Relaxed surfaces of Fe4AlSi3 (R3)

Miller indices refer to the conventional cell with roughly a = 6.3 Å, c = 7.8 Å. A slab's termination, or an adsorbate's site, needn't be the most stable one. Unless it was free, the lattice is the bulk crystal's, which may come from another functional.

A (10-11) slab (3 Al, 12 Fe and 9 Si atoms, net moment 20.8 μB), relaxed in r2SCAN with the first 8 atoms held:
24
Lattice="4.497 0 0 -0.0907 4.496 0 0 0 26.3174" pbc="T T F"
Fe 3.704 0.777 11.57
Si 1.391 1.644 11.565
Si 3.646 3.09 12.438
Fe 1.484 3.978 12.525
Fe 0.459 1.774 13.707
Si 2.79 0.817 13.866
Al 0.421 3.995 14.725
Fe 2.642 2.976 14.752
Si 1.742 1.628 7.063
Fe 4.016 0.681 7.181
Si 3.743 2.964 7.82
Fe 1.547 3.901 7.948
Fe 0.562 1.681 9.193
Si 2.869 0.702 9.38
Al 0.512 3.901 10.2
Fe 2.753 2.875 10.255
Fe 3.587 0.864 16.115
Si 1.304 1.744 16.074
Si 3.556 3.179 16.928
Fe 1.385 4.068 17.048
Fe 0.367 1.841 18.215
Si 2.646 0.798 18.612
Fe 2.411 2.999 19.136
Al 0.201 4.083 19.345

A (01-12) slab (4 Al, 16 Fe and 12 Si atoms, net moment 25.6 μB), relaxed in r2SCAN with the first 12 atoms held:
32
Lattice="4.497 0 0 0 6.2952 0 0 0 26.3016" pbc="T T F"
Si 3.555 1 11.243
Fe 0.368 5.468 11.192
Fe 1.393 1.56 11.939
Fe 3.523 3.148 12.195
Si 1.209 3.759 12.811
Fe 2.552 5.563 12.783
Al 0.33 0 13.491
Si 2.609 1.537 13.83
Fe 0.278 2.32 14.402
Si 3.464 4.147 14.454
Fe 1.303 4.707 15.149
Fe 3.432 0 15.405
Al 1.361 0.152 7.15
Si 2.636 2.292 7.257
Fe 0.376 2.253 7.979
Si 3.718 4.225 8.179
Fe 3.631 0.249 8.707
Fe 1.474 4.768 8.72
Fe 2.649 2.407 9.624
Si 1.278 0.618 9.659
Al 0.448 3.166 10.27
Si 2.708 4.674 10.597
Fe 2.482 2.383 15.984
Si 1.116 0.589 16.054
Al 0.262 3.143 16.719
Si 2.52 4.664 16.996
Fe 0.201 5.469 17.708
Si 3.417 1.057 17.759
Fe 1.241 1.524 18.396
Fe 3.289 3.214 18.628
Fe 2.44 5.614 19.096
Si 1.01 3.754 19.22

A (11-23) slab (6 Al, 24 Fe and 18 Si atoms, net moment 41.9 μB), relaxed in r2SCAN with the first 16 atoms held:
48
Lattice="4.497 0 0 -0.0907 9.9737 0 0 0 24.8793" pbc="T T F"
Fe 2.733 0.84 11.123
Si 3.646 5.997 11.134
Fe 3.614 8.337 11.344
Si 2.79 3.325 11.384
Al 0.512 1.761 11.558
Fe 1.484 6.751 11.612
Fe 0.459 4.251 11.674
Si 1.3 9.114 11.73
Fe 2.642 4.853 13.149
Si 3.646 0.037 13.161
Fe 3.614 2.377 13.37
Si 2.7 7.338 13.411
Fe 1.484 0.791 13.639
Al 0.421 5.774 13.584
Fe 0.368 8.264 13.7
Si 1.3 3.154 13.757
Si 3.504 7.994 7.135
Al 0.631 3.897 7.214
Si 2.9 5.273 7.205
Fe 3.459 0.381 7.302
Si 1.099 1.349 7.354
Fe 2.838 2.856 7.368
Fe 0.605 6.348 7.605
Fe 1.284 8.948 7.553
Fe 2.687 6.806 9.074
Si 3.744 1.996 9.241
Fe 3.75 4.344 9.261
Si 2.735 9.245 9.386
Fe 1.517 2.784 9.516
Al 0.47 7.717 9.538
Fe 0.549 0.221 9.612
Si 1.412 5.1 9.692
Fe 2.549 8.896 15.129
Si 3.546 4.071 15.207
Si 2.683 1.345 15.418
Fe 3.508 6.385 15.45
Al 0.311 9.791 15.635
Fe 0.37 2.308 15.717
Fe 1.387 4.811 15.777
Si 1.242 7.204 15.762
Fe 2.423 2.915 17.044
Si 3.383 8.114 17.252
Fe 3.435 0.504 17.494
Fe 0.283 6.266 17.609
Si 2.556 5.425 17.715
Al 0.166 3.71 17.817
Fe 1.196 8.807 17.759
Si 1.145 1.237 17.939

A (11-20) slab (4 Al, 16 Fe and 12 Si atoms, net moment 27.6 μB), relaxed in r2SCAN with the first 14 atoms held:
32
Lattice="4.497 0 0 0.1813 6.4209 0 0 0 26.3418" pbc="T T F"
Fe 2.832 0.707 10.778
Si 1.616 2.599 10.755
Fe 3.947 3.171 11.538
Fe 1.764 4.762 11.633
Fe 0.702 0.963 12.365
Al 3.985 5.47 12.365
Si 3.016 1.579 12.977
Si 0.761 3.222 13.365
Fe 2.922 3.918 13.925
Si 1.707 5.809 13.902
Fe 4.038 6.381 14.686
Fe 1.673 1.551 14.781
Al 3.895 2.26 15.513
Fe 0.793 4.174 15.513
Si 0.547 3.771 6.965
Si 1.687 5.888 7.512
Fe 2.802 3.886 7.709
Fe 3.967 6.252 8.326
Fe 1.728 1.587 8.422
Al 3.941 2.22 9.119
Fe 0.809 4.189 9.272
Si 3.113 4.775 9.875
Si 0.657 0.014 10.192
Si 3.127 4.805 16.116
Si 0.676 0.02 16.481
Fe 2.844 0.684 17.098
Si 1.61 2.586 17.068
Fe 3.907 3.136 17.901
Fe 1.723 4.743 17.875
Fe 0.876 0.918 18.662
Al 3.959 5.415 18.834
Si 3.151 1.418 19.404

A (3-1-21) slab (6 Al, 24 Fe and 18 Si atoms, net moment 41.2 μB), relaxed in r2SCAN with the first 16 atoms held:
48
Lattice="4.497 0 0 -0.272 10.1326 0 0 0 24.7523" pbc="T T F"
Fe 1.574 2.253 11.089
Fe 0.459 4.831 11.132
Al 0.421 7.273 11.059
Si 1.209 9.868 11.264
Si 3.736 1.418 11.405
Fe 2.642 6.372 11.535
Si 2.79 4.044 11.699
Fe 3.523 9.093 11.654
Fe 0.55 0.801 13.126
Al 0.512 3.244 13.054
Fe 1.393 8.356 13.084
Si 1.3 5.839 13.259
Si 3.555 7.521 13.4
Fe 2.733 2.343 13.53
Fe 3.614 5.063 13.648
Si 2.881 0.014 13.693
Al 0.603 5.204 6.9
Fe 0.588 2.761 7.136
Fe 1.081 10.092 7.077
Si 1.545 7.68 7.159
Si 3.313 9.528 7.425
Si 2.831 1.806 7.533
Fe 2.826 4.154 7.596
Fe 3.783 7.104 7.707
Al 0.6 1.16 9.058
Fe 1.526 6.253 9.084
Fe 0.375 8.815 9.057
Si 1.363 3.78 9.293
Si 3.692 5.449 9.384
Fe 2.819 0.269 9.562
Fe 3.661 2.965 9.616
Si 2.693 8.073 9.709
Al 0.301 9.365 15.076
Fe 1.388 4.332 15.171
Fe 0.413 6.917 15.221
Si 1.393 1.829 15.258
Si 3.619 3.48 15.319
Si 2.698 6.107 15.54
Fe 2.5 8.43 15.509
Fe 3.707 1.059 15.715
Fe 1.629 0.378 17.066
Fe 0.572 3.084 17.122
Fe 3.143 4.584 17.427
Fe 3.464 7.159 17.433
Si 3.524 9.557 17.435
Si 1.18 8.185 17.459
Si 2.804 2.281 17.609
Al 0.954 5.644 17.579

A (02-21) slab (4 Al, 16 Fe and 12 Si atoms, net moment 28.7 μB), relaxed in r2SCAN with the first 14 atoms held:
32
Lattice="6.2952 0 0 -3.1476 5.5994 0 0 0 24.1221" pbc="T T F"
Al 3.148 0.802 10.311
Si 1 2.471 10.318
Si -2.536 5.291 10.258
Fe 5.468 1.368 11.027
Fe -0.732 4.175 11.004
Fe 3.148 3.042 11.079
Si 1.537 4.729 11.895
Fe 1.56 0.956 12.227
Si 3.759 1.607 12.836
Al 0 2.717 12.889
Si -2.148 4.386 12.897
Fe 5.563 0.491 13.582
Fe 2.32 3.283 13.606
Fe 0 4.957 13.658
Fe -1.52 2.741 7.215
Al 3.094 4.503 7.535
Si 0.658 3.43 7.672
Si 4.15 0.549 7.76
Fe 0.071 1.142 8.422
Fe 2.465 2.235 8.366
Fe -0.891 5.043 8.394
Si 4.686 2.794 9.393
Fe 1.583 4.637 9.65
Si 1.443 1.043 14.445
Fe 4.665 2.898 14.774
Si 4.231 0.669 15.513
Si 0.669 3.528 15.468
Al 3.067 4.635 15.722
Fe -0.862 5.182 16.021
Fe 2.543 2.241 16.107
Fe -0.003 1.442 16.295
Si -1.669 3.143 17.123

A (0001) slab (4 Al, 16 Fe and 12 Si atoms, net moment 26.6 μB), relaxed in r2SCAN with the first 12 atoms held:
32
Lattice="6.2952 0 0 -3.1476 5.4518 0 0 0 23.9446" pbc="T T F"
Al 3.148 1.817 9.998
Fe 1.56 0.055 10.765
Fe 5.468 1.323 10.765
Fe 2.415 4.074 10.765
Si 1 2.352 11.578
Si -1.611 3.41 11.578
Si 0.611 5.142 11.578
Fe 3.148 1.817 12.366
Al 0 0 12.646
Fe -0.732 2.256 13.413
Fe 1.56 3.69 13.413
Fe -0.827 4.958 13.413
Al 0 3.635 7.126
Fe 0 0 7.17
Fe 2.44 0.394 8.12
Fe 4.734 1.916 8.12
Fe 2.269 3.142 8.12
Si 0.625 1.556 8.898
Si -2.113 4.132 8.898
Si 1.488 5.216 8.898
Fe 0 3.635 9.731
Si 4.12 0.55 14.289
Si 1.564 1.609 14.289
Si 3.759 3.293 14.289
Fe 0 0 14.906
Al 0 3.635 15.442
Fe 2.447 0.474 16.102
Fe 4.662 1.882 16.102
Fe 2.334 3.096 16.102
Si 0.564 1.558 16.742
Si -2.081 4.185 16.742
Si 1.517 5.162 16.742

A (10-14) slab (6 Al, 24 Fe and 18 Si atoms, net moment 40.4 μB), relaxed in r2SCAN with the first 16 atoms held:
48
Lattice="6.2952 0 0 0 7.7364 0 0 0 24.6003" pbc="T T F"
Fe 3.88 5.582 10.802
Si 5.295 7.478 10.977
Al 0 2.317 11.175
Fe 1.588 4.235 11.293
Si 1.611 6.483 11.339
Fe 3.148 0.513 11.534
Fe 3.975 3.044 11.727
Si 5.684 4.856 11.932
Fe 0.732 0.459 12.668
Si 2.148 2.356 12.843
Al 3.148 4.931 13.041
Si 4.758 1.361 13.205
Fe 4.736 6.849 13.159
Fe 0 3.127 13.4
Fe 0.827 5.658 13.593
Si 2.536 7.47 13.798
Al 0.099 4.743 7.249
Fe 3.791 0.713 7.253
Si 5.391 2.428 7.292
Fe 1.591 6.68 7.609
Si 1.515 1.261 7.677
Fe 3.108 3.057 7.768
Fe 4.071 5.703 7.983
Si 5.71 7.463 8.114
Fe 0.747 3.018 8.924
Si 2.171 4.856 9.068
Al 3.12 7.419 9.348
Si 4.78 3.88 9.412
Fe 4.705 1.612 9.458
Fe 6.285 5.659 9.605
Fe 0.805 0.412 9.886
Si 2.497 2.215 10.09
Fe 3.836 3.05 14.548
Si 5.293 4.974 14.74
Al 0.004 7.533 14.883
Fe 1.582 1.748 15.072
Si 1.625 4.021 15.082
Fe 3.157 5.739 15.2
Fe 4.003 0.582 15.48
Si 5.619 2.373 15.702
Fe 0.729 5.693 16.511
Si 2.203 7.51 16.523
Si 4.793 6.58 16.846
Al 3.138 2.375 16.949
Fe 4.824 4.29 16.889
Fe 0.152 0.686 17.034
Fe 0.723 3.304 17.336
Si 2.704 4.94 17.427
